Relaxed structures from a DFT study of O on N's site at the threading mixed (a+c) dislocation in GaN (P63mc)

They can include metastable forms and reference structures, such as a clean host or a free molecule. Learned potentials proposed many of the starting structures, and made any amorphous part.

The defect in the dipole's cell (Ga336N335O, net moment 1 μB), relaxed in r2SCAN:
672
Lattice="19.2073 -19.3712 2.4399 18.9034 19.3712 -3.2153 0 0 10.3674" pbc="T T T"
N 21.728 9.212 -1.766
N 17.008 11.967 -1.807
N 23.359 11.993 -1.781
N 20.204 11.975 -1.727
N 15.638 14.803 -1.717
N 18.801 14.755 -1.612
N 21.96 14.759 -1.611
Ga 28.048 7.45 -1.522
Ga 13.723 10.106 -1.491
Ga 15.314 7.266 -1.352
Ga 26.462 10.163 -1.375
N 20.652 17.535 -1.401
N 17.479 17.562 -1.394
Ga 26.62 4.721 -1.153
Ga 24.921 7.426 -1.211
Ga 16.927 10.094 -1.231
Ga 23.316 10.157 -1.172
Ga 15.41 12.916 -1.233
Ga 24.957 12.916 -1.176
Ga 18.562 7.338 -1.125
Ga 21.767 7.385 -1.084
Ga 20.139 10.124 -1.126
Ga 18.619 12.888 -1.082
Ga 21.804 12.905 -1.066
Ga 23.506 4.653 -0.958
Ga 20.335 4.609 -0.92
Ga 17.248 15.684 -0.937
Ga 20.41 15.671 -0.902
Ga 28.583 2.095 -0.842
Ga 22.284 1.87 -0.663
Ga 25.431 1.935 -0.741
Ga 19.105 18.451 -0.68
Ga 35.339 0.968 -0.612
Ga 32.198 1.252 -0.628
Ga 19.13 1.822 -0.639
Ga 27.269 -0.745 -0.425
N 32.572 4.78 -0.386
N 7.088 4.65 -0.269
Ga 12.848 0.54 -0.125
Ga 34.169 3.776 -0.121
N 10.361 4.581 -0.096
Ga 9.886 0.845 0.04
N 8.871 7.408 -0.048
Ga 3.578 0.922 0.068
Ga 6.74 0.917 0.052
N 10.542 10.223 0.134
N 29.555 4.804 0.244
Ga 16.781 -3.8 0.303
Ga 5.451 3.701 0.274
Ga 8.66 3.67 0.344
N 12.128 7.323 0.251
N 13.732 4.402 0.426
N 27.985 7.474 0.418
O 31.935 -4.651 0.486
Ga 7.217 6.479 0.463
N 13.754 10.139 0.485
Ga 11.932 3.576 0.572
N 15.343 7.265 0.621
N 26.415 10.186 0.569
N 12.204 -4.772 0.721
Ga 31.188 4.084 0.699
Ga 10.432 6.417 0.661
N 24.896 7.421 0.735
N 16.939 10.105 0.735
N 15.413 12.943 0.741
Ga 15.399 -6.59 0.822
N 26.593 4.696 0.789
N 18.576 7.323 0.838
N 20.132 10.13 0.831
N 23.29 10.168 0.778
N 24.909 12.949 0.772
N 10.65 -7.437 0.879
Ga 31.403 -6.423 0.892
N 17.128 4.498 0.931
Ga 29.611 6.607 0.868
N 21.766 7.375 0.87
Ga 12.089 9.199 0.913
N 18.603 12.91 0.878
N 21.771 12.928 0.888
N 33.497 -1.708 1.045
N 20.359 4.579 1.039
N 23.517 4.628 0.992
Ga 13.68 6.283 1.046
N 17.207 15.72 1.026
N 28.64 2.015 1.108
Ga 28.027 9.275 1.052
N 20.364 15.705 1.054
N 7.563 -7.386 1.237
Ga 13.845 -4.062 1.179
N 25.47 1.891 1.217
Ga 15.306 9.144 1.239
Ga 13.764 11.976 1.187
Ga 12.282 -6.584 1.328
N 9.235 -4.665 1.268
N 35.363 1.012 1.348
N 32.245 1.313 1.313
N 16.002 1.641 1.347
N 19.156 1.78 1.319
N 22.314 1.838 1.293
Ga 26.508 6.535 1.297
Ga 24.891 9.249 1.339
N 19.064 18.491 1.274
Ga 33.322 -3.594 1.382
N 30.29 -0.52 1.367
Ga 28.195 3.841 1.375
Ga 16.966 6.387 1.421
Ga 18.534 9.186 1.432
Ga 16.979 11.957 1.411
Ga 10.7 -9.24 1.491
N 6.18 -4.607 1.506
N 27.315 -0.809 1.517
Ga 23.378 6.481 1.51
Ga 21.734 9.221 1.465
Ga 20.188 11.968 1.5
Ga 23.361 11.99 1.454
Ga 15.582 14.77 1.524
N 11.204 -1.983 1.563
N 21.055 -0.963 1.627
N 24.203 -0.915 1.567
Ga 15.592 3.513 1.583
Ga 20.2 6.445 1.552
Ga 18.766 14.736 1.619
Ga 21.937 14.745 1.621
N 8.067 -1.846 1.691
N 14.756 -1.363 1.697
N 17.887 -1.056 1.706
Ga 18.807 3.649 1.737
Ga 21.994 3.699 1.749
Ga 25.131 3.743 1.651
Ga 9.175 -6.503 1.779
Ga 10.838 -3.822 1.849
N 29.314 -3.481 1.763
N 4.911 -1.829 1.777
Ga 35.155 -0.868 1.781
N 12.829 0.573 1.804
N 34.146 3.854 1.813
Ga 17.459 17.535 1.832
Ga 20.626 17.514 1.828
N 22.99 -3.709 1.894
N 26.162 -3.663 1.884
Ga 32.099 -0.618 1.871
Ga 27.131 1.058 1.928
N 19.851 -3.75 1.992
N 3.605 0.945 2.024
N 6.765 0.944 2.007
N 9.9 0.887 1.991
Ga 23.951 0.956 1.997
Ga 30.35 1.452 1.975
N 23.076 -14.722 2.132
N 24.811 -6.462 2.127
Ga 7.782 -3.706 2.141
Ga 17.659 0.83 2.091
Ga 20.793 0.911 2.051
Ga 33.847 2 2.126
N 19.904 -14.725 2.197
N 23.271 -9.227 2.247
N 21.616 -6.491 2.161
N 16.76 -3.883 2.239
Ga 28.999 -1.663 2.19
Ga 14.651 0.579 2.246
N 5.478 3.725 2.232
N 21.634 -11.982 2.268
N 24.835 -11.963 2.255
N 20.094 -9.251 2.347
N 26.495 -9.19 2.316
N 28.069 -6.399 2.279
Ga 4.658 -3.689 2.272
Ga 22.689 -1.837 2.334
Ga 25.845 -1.78 2.285
N 8.692 3.706 2.307
N 16.786 -14.664 2.384
N 18.478 -11.974 2.428
N 18.47 -6.542 2.355
Ga 19.537 -1.884 2.413
Ga 12.878 -1.399 2.404
Ga 9.712 -0.999 2.391
N 7.242 6.498 2.424
Ga 19.616 -18.452 2.546
Ga 16.382 -2.037 2.521
Ga 3.365 -0.92 2.51
Ga 6.533 -0.926 2.464
N 11.964 3.603 2.53
N 31.071 3.762 2.511
N 16.939 -9.26 2.609
Ga 24.626 -4.581 2.601
Ga 27.905 -4.461 2.614
N 10.469 6.438 2.628
Ga 21.482 -15.683 2.734
N 15.34 -11.939 2.745
Ga 21.466 -4.625 2.654
Ga 11.566 1.704 2.722
Ga 2.054 1.848 2.75
Ga 8.391 1.824 2.737
Ga 5.221 1.856 2.725
Ga 18.34 -15.681 2.844
Ga 23.235 -7.37 2.816
N 15.34 -6.562 2.761
N 31.412 -6.359 2.84
Ga 18.375 -4.687 2.838
N 29.55 6.542 2.805
Ga 20.066 -12.921 2.941
Ga 23.229 -12.903 2.855
Ga 21.699 -10.154 2.928
Ga 24.88 -10.117 2.905
Ga 20.085 -7.413 2.931
Ga 26.446 -7.308 2.867
Ga 32.677 4.681 2.859
N 12.123 9.204 2.886
Ga 28.09 -10.099 3.049
N 13.791 -9.241 3.003
N 13.726 -3.776 2.996
Ga 7.106 4.623 2.953
N 13.738 6.3 3.024
N 27.977 9.245 2.993
Ga 18.554 -10.167 3.109
Ga 10.364 4.538 3.117
Ga 16.942 -12.891 3.174
N 12.21 -11.895 3.189
Ga 16.968 -7.444 3.222
Ga 29.679 -7.262 3.188
N 26.453 6.491 3.24
Ga 8.857 7.394 3.169
N 15.324 9.164 3.208
N 13.735 12.058 3.153
N 12.219 -6.526 3.268
Ga 15.314 -4.724 3.318
N 33.263 -3.559 3.317
N 28.1 3.746 3.314
N 24.862 9.234 3.285
Ga 10.496 10.214 3.348
Ga 15.417 -10.147 3.439
N 10.643 -9.206 3.433
N 16.987 6.376 3.385
N 18.542 9.189 3.393
N 21.724 9.213 3.418
N 16.981 11.986 3.377
N 23.354 11.994 3.403
N 15.537 3.522 3.524
Ga 29.702 4.745 3.488
N 20.188 6.425 3.508
N 23.343 6.451 3.46
Ga 12.084 7.302 3.461
N 20.193 11.98 3.457
N 15.508 14.833 3.485
Ga 13.835 -12.805 3.586
Ga 31.733 -4.634 3.639
N 25.068 3.689 3.597
N 18.759 14.763 3.578
N 21.946 14.761 3.574
Ga 13.843 -7.447 3.662
N 9.114 -6.461 3.722
N 35.126 -0.831 3.736
N 18.766 3.62 3.695
N 21.944 3.657 3.702
Ga 13.763 4.418 3.659
Ga 28.048 7.449 3.662
Ga 13.694 10.147 3.7
N 10.74 -3.736 3.784
N 32.095 -0.607 3.808
Ga 15.307 7.28 3.832
Ga 26.461 10.163 3.809
N 20.645 17.535 3.784
N 17.464 17.565 3.789
Ga 12.272 -10.109 3.86
N 27.075 0.991 3.885
N 30.29 1.337 3.914
Ga 12.354 -4.727 3.967
N 17.611 0.789 4.04
N 20.739 0.862 4.003
N 23.892 0.903 3.952
Ga 26.622 4.717 4.03
Ga 24.92 7.425 3.973
Ga 16.916 10.107 3.954
Ga 23.314 10.157 4.012
Ga 15.373 12.934 3.961
Ga 24.954 12.916 4.008
Ga 10.716 -7.417 4.123
N 7.713 -3.655 4.087
N 33.843 2.075 4.076
Ga 17.086 4.55 4.144
Ga 18.559 7.343 4.059
Ga 21.766 7.386 4.1
Ga 20.134 10.128 4.059
Ga 18.603 12.893 4.105
Ga 21.797 12.906 4.119
N 4.602 -3.649 4.223
N 25.8 -1.841 4.239
N 28.958 -1.762 4.164
N 14.612 0.551 4.178
Ga 23.509 4.649 4.225
Ga 17.187 15.694 4.25
N 22.639 -1.89 4.287
Ga 33.489 -1.734 4.288
N 12.823 -1.323 4.339
Ga 28.592 2.086 4.344
Ga 20.336 4.61 4.263
Ga 20.389 15.672 4.283
N 19.485 -1.94 4.367
N 6.474 -0.878 4.42
N 9.652 -0.946 4.35
Ga 25.445 1.92 4.442
N 19.641 -18.424 4.502
Ga 7.589 -7.386 4.478
Ga 9.265 -4.691 4.513
N 16.378 -2.116 4.471
N 3.314 -0.879 4.465
Ga 19.132 1.822 4.545
Ga 22.29 1.867 4.52
Ga 19.096 18.45 4.505
N 21.416 -4.668 4.605
N 24.601 -4.625 4.557
N 27.882 -4.552 4.598
Ga 30.301 -0.532 4.619
Ga 35.342 0.968 4.573
Ga 32.198 1.242 4.551
Ga 15.982 1.714 4.569
N 21.501 -15.661 4.688
Ga 6.172 -4.622 4.743
Ga 27.329 -0.8 4.738
N 11.502 1.79 4.68
N 2.006 1.888 4.703
N 5.177 1.896 4.68
N 8.351 1.873 4.693
N 18.348 -15.651 4.794
N 23.239 -12.888 4.81
N 23.212 -7.389 4.771
N 26.448 -7.336 4.833
N 18.297 -4.746 4.782
Ga 11.152 -2.071 4.797
Ga 24.194 -0.884 4.798
N 32.573 4.781 4.796
N 20.06 -12.906 4.89
N 21.684 -10.153 4.879
N 24.886 -10.117 4.864
N 20.038 -7.435 4.879
Ga 8.036 -1.88 4.919
Ga 14.73 -1.283 4.935
Ga 17.871 -0.995 4.928
Ga 21.039 -0.925 4.854
N 7.088 4.65 4.915
N 28.121 -10.098 5.017
Ga 4.884 -1.851 5.006
N 16.913 -12.869 5.115
N 18.518 -10.168 5.054
Ga 22.982 -3.676 5.12
Ga 26.176 -3.629 5.092
Ga 12.849 0.54 5.058
Ga 34.168 3.774 5.062
N 10.362 4.583 5.088
N 8.872 7.412 5.137
N 16.898 -7.476 5.165
N 29.738 -7.267 5.161
Ga 19.843 -3.711 5.225
Ga 9.886 0.845 5.223
Ga 6.74 0.917 5.236
Ga 18.099 -17.513 5.258
N 15.195 -4.816 5.255
Ga 29.385 -3.492 5.265
Ga 3.579 0.923 5.253
N 10.541 10.235 5.324
Ga 19.957 -14.759 5.431
Ga 23.112 -14.748 5.361
N 15.361 -10.164 5.38
Ga 21.616 -6.462 5.393
Ga 24.793 -6.426 5.356
N 29.555 4.807 5.426
N 12.128 7.329 5.436
N 13.769 -12.846 5.525
Ga 21.663 -11.991 5.501
Ga 24.843 -11.97 5.48
Ga 23.276 -9.213 5.476
Ga 26.477 -9.179 5.535
Ga 28.022 -6.359 5.493
N 31.374 -4.397 5.466
Ga 16.784 -3.8 5.486
Ga 5.452 3.702 5.458
Ga 8.66 3.67 5.528
Ga 16.859 -14.716 5.625
Ga 20.12 -9.241 5.583
N 13.767 -7.482 5.602
Ga 18.492 -6.513 5.595
N 13.731 4.405 5.609
Ga 7.218 6.48 5.647
N 27.985 7.476 5.601
Ga 18.529 -11.992 5.667
N 13.744 10.166 5.667
N 12.209 -10.138 5.799
Ga 11.932 3.578 5.756
Ga 10.433 6.42 5.845
N 15.339 7.274 5.803
N 26.414 10.187 5.753
Ga 16.987 -9.271 5.85
N 12.204 -4.772 5.904
Ga 31.189 4.089 5.881
N 24.895 7.423 5.918
N 16.936 10.113 5.918
N 15.409 12.956 5.925
Ga 15.406 -11.976 5.986
Ga 15.399 -6.59 6.006
N 26.591 4.7 5.971
N 18.574 7.326 6.021
N 20.13 10.132 6.015
N 23.289 10.169 5.961
N 24.908 12.949 5.956
N 10.649 -7.437 6.062
Ga 31.292 -6.283 6.064
N 17.127 4.501 6.113
Ga 29.611 6.61 6.051
N 21.764 7.377 6.053
Ga 12.091 9.209 6.095
N 18.599 12.912 6.063
N 21.769 12.929 6.071
Ga 13.849 -9.272 6.246
N 33.477 -1.691 6.244
N 20.358 4.581 6.222
N 23.514 4.631 6.175
Ga 13.68 6.287 6.229
Ga 28.027 9.276 6.236
N 17.176 15.723 6.204
N 20.354 15.705 6.236
N 28.636 2.024 6.293
Ga 13.737 12.032 6.347
Ga 12.278 -11.935 6.432
N 7.561 -7.386 6.42
Ga 13.846 -4.062 6.362
N 25.462 1.899 6.396
Ga 15.3 9.157 6.416
Ga 12.281 -6.585 6.512
N 9.233 -4.665 6.452
N 30.275 -0.512 6.546
N 35.359 1.013 6.532
N 32.237 1.326 6.492
N 16.001 1.642 6.53
N 19.155 1.781 6.502
N 22.312 1.84 6.476
Ga 26.507 6.539 6.481
Ga 24.89 9.251 6.523
N 19.057 18.49 6.459
Ga 33.11 -3.567 6.558
Ga 28.194 3.849 6.557
Ga 16.963 6.391 6.603
Ga 18.531 9.189 6.615
Ga 21.732 9.223 6.649
Ga 16.971 11.966 6.594
Ga 23.359 11.991 6.637
Ga 10.7 -9.241 6.675
N 6.174 -4.606 6.69
N 11.203 -1.983 6.747
N 27.29 -0.79 6.679
Ga 20.199 6.446 6.735
Ga 23.376 6.483 6.693
Ga 20.185 11.971 6.684
Ga 15.516 14.786 6.683
N 21.052 -0.961 6.81
N 24.197 -0.912 6.75
Ga 15.592 3.514 6.766
Ga 25.127 3.749 6.833
Ga 18.746 14.741 6.795
Ga 21.931 14.746 6.803
N 8.065 -1.846 6.875
N 14.756 -1.363 6.88
N 17.886 -1.055 6.889
Ga 18.806 3.65 6.92
Ga 21.992 3.701 6.932
Ga 9.174 -6.504 6.963
Ga 10.837 -3.822 7.032
N 26.131 -3.662 7.046
N 4.908 -1.829 6.961
Ga 35.142 -0.867 6.97
N 12.829 0.572 6.988
N 34.145 3.857 6.996
Ga 17.447 17.533 7.013
Ga 20.621 17.514 7.01
N 22.981 -3.708 7.074
N 29.198 -3.427 7.123
Ga 32.083 -0.596 7.061
Ga 27.116 1.073 7.1
N 18.052 -17.465 7.212
N 19.848 -3.749 7.175
N 3.603 0.945 7.208
N 6.764 0.944 7.19
N 9.9 0.887 7.175
Ga 20.79 0.912 7.233
Ga 23.947 0.96 7.179
Ga 30.347 1.472 7.16
N 23.076 -14.722 7.315
N 21.615 -6.491 7.345
N 24.809 -6.462 7.315
Ga 7.779 -3.706 7.325
Ga 17.658 0.831 7.274
Ga 33.845 2.004 7.309
N 19.905 -14.725 7.381
N 24.834 -11.964 7.438
N 23.27 -9.228 7.43
N 16.759 -3.882 7.422
Ga 28.941 -1.587 7.395
Ga 14.65 0.579 7.429
N 5.478 3.725 7.416
N 21.634 -11.983 7.452
N 20.093 -9.252 7.53
N 26.493 -9.193 7.498
N 18.47 -6.541 7.539
N 28.061 -6.399 7.461
Ga 4.65 -3.689 7.456
Ga 22.683 -1.836 7.515
Ga 25.832 -1.778 7.461
N 8.691 3.705 7.49
N 16.785 -14.665 7.568
N 18.477 -11.974 7.611
Ga 19.534 -1.884 7.596
Ga 12.878 -1.4 7.587
Ga 9.711 -1 7.574
Ga 6.531 -0.926 7.648
N 7.243 6.499 7.607
Ga 19.618 -18.452 7.731
Ga 16.381 -2.036 7.704
Ga 3.361 -0.921 7.695
N 11.964 3.602 7.714
N 31.069 3.767 7.692
N 16.939 -9.26 7.792
Ga 21.46 -4.625 7.837
Ga 24.605 -4.581 7.781
Ga 27.8 -4.483 7.82
N 10.469 6.437 7.811
Ga 21.482 -15.683 7.918
N 15.34 -11.939 7.928
N 15.34 -6.561 7.945
Ga 11.565 1.703 7.905
Ga 2.052 1.847 7.933
Ga 8.39 1.823 7.92
Ga 5.22 1.856 7.909
Ga 18.341 -15.681 8.028
Ga 23.229 -12.904 8.039
Ga 23.233 -7.372 8
Ga 18.373 -4.687 8.022
Ga 32.676 4.681 8.044
N 29.55 6.544 7.989
Ga 20.066 -12.922 8.125
Ga 21.698 -10.154 8.112
Ga 24.879 -10.118 8.089
Ga 20.084 -7.414 8.115
Ga 26.446 -7.315 8.054
N 31.396 -6.261 8.05
Ga 7.107 4.623 8.136
N 12.129 9.197 8.069
Ga 28.093 -10.093 8.233
N 13.792 -9.241 8.186
N 13.725 -3.776 8.179
N 13.739 6.295 8.208
N 27.978 9.246 8.176
Ga 18.554 -10.167 8.293
Ga 10.363 4.537 8.3
N 13.807 11.981 8.321
Ga 16.941 -12.892 8.357
N 12.21 -11.894 8.372
Ga 16.967 -7.444 8.406
Ga 29.702 -7.234 8.366
N 26.453 6.494 8.424
Ga 8.858 7.394 8.352
N 15.344 9.138 8.388
N 12.219 -6.526 8.451
Ga 15.313 -4.723 8.502
N 33.15 -3.552 8.532
N 28.098 3.755 8.495
N 24.863 9.234 8.469
Ga 10.502 10.212 8.528
Ga 15.417 -10.147 8.623
N 10.643 -9.205 8.616
N 16.993 6.367 8.568
N 23.344 6.452 8.643
Ga 12.084 7.296 8.644
N 18.55 9.181 8.575
N 15.537 3.52 8.708
Ga 29.702 4.748 8.673
N 20.19 6.422 8.691
Ga 13.836 -12.804 8.769
Ga 13.843 -7.447 8.846
N 25.063 3.698 8.779
Ga 13.762 4.414 8.842
N 9.113 -6.461 8.906
N 35.116 -0.827 8.922
N 18.767 3.618 8.878
N 21.943 3.659 8.885
Ga 12.272 -10.108 9.044
Ga 31.445 -4.428 8.958
N 10.739 -3.736 8.967
N 32.08 -0.588 8.997
N 23.883 0.909 9.135
N 27.053 1.02 9.061
N 30.287 1.361 9.101
Ga 12.354 -4.727 9.151
N 17.609 0.789 9.224
N 20.735 0.863 9.186
Ga 10.716 -7.416 9.307
N 7.712 -3.655 9.271
N 28.874 -1.63 9.339
N 33.843 2.08 9.259
Ga 17.088 4.546 9.328
N 4.599 -3.649 9.407
N 25.775 -1.83 9.42
N 14.611 0.55 9.362
N 22.625 -1.889 9.469
Ga 33.467 -1.738 9.451
N 12.822 -1.324 9.522
N 9.651 -0.946 9.534
N 19.479 -1.94 9.551
N 3.311 -0.88 9.648
N 6.473 -0.879 9.603
N 19.638 -18.425 9.687
Ga 7.589 -7.386 9.662
Ga 9.264 -4.69 9.696
N 24.564 -4.625 9.739
N 16.376 -2.116 9.654
N 21.403 -4.671 9.788
N 27.746 -4.56 9.77
Ga 30.289 -0.501 9.813
Ga 15.98 1.714 9.753
N 21.501 -15.661 9.871
Ga 6.17 -4.621 9.926
N 11.501 1.789 9.863
N 2.005 1.888 9.887
N 5.176 1.896 9.864
N 8.35 1.873 9.877
N 18.347 -15.651 9.978
N 23.24 -12.889 9.994
N 24.888 -10.117 10.048
N 23.211 -7.392 9.955
N 26.455 -7.337 10.02
N 18.292 -4.747 9.966
Ga 11.151 -2.071 9.981
Ga 21.03 -0.923 10.039
Ga 24.174 -0.878 9.981
N 20.06 -12.906 10.074
N 21.684 -10.154 10.063
N 20.037 -7.436 10.063
Ga 8.035 -1.88 10.102
Ga 14.728 -1.283 10.118
Ga 17.867 -0.995 10.112
N 18.518 -10.168 10.238
N 28.126 -10.093 10.201
Ga 29.203 -3.385 10.229
Ga 4.881 -1.851 10.189
N 16.913 -12.869 10.299
N 16.897 -7.476 10.349
Ga 22.96 -3.674 10.307
Ga 26.11 -3.616 10.297
Ga 18.096 -17.513 10.442
N 29.772 -7.241 10.353
N 15.193 -4.817 10.439
Ga 19.836 -3.711 10.41
Ga 23.111 -14.748 10.544
Ga 24.793 -6.426 10.537
Ga 19.956 -14.759 10.615
N 15.361 -10.164 10.563
Ga 21.615 -6.464 10.577
N 13.769 -12.846 10.709
Ga 21.663 -11.992 10.685
Ga 24.844 -11.97 10.664
Ga 23.276 -9.214 10.66
Ga 26.479 -9.178 10.721
Ga 28.026 -6.342 10.682
Ga 16.859 -14.715 10.808
Ga 20.12 -9.242 10.767
N 13.767 -7.482 10.786
Ga 18.491 -6.513 10.779
Ga 18.529 -11.992 10.85
N 12.209 -10.137 10.983
Ga 16.987 -9.271 11.034
Ga 15.406 -11.976 11.17
Ga 13.849 -9.272 11.43
Ga 12.279 -11.934 11.615
N 18.051 -17.464 12.396
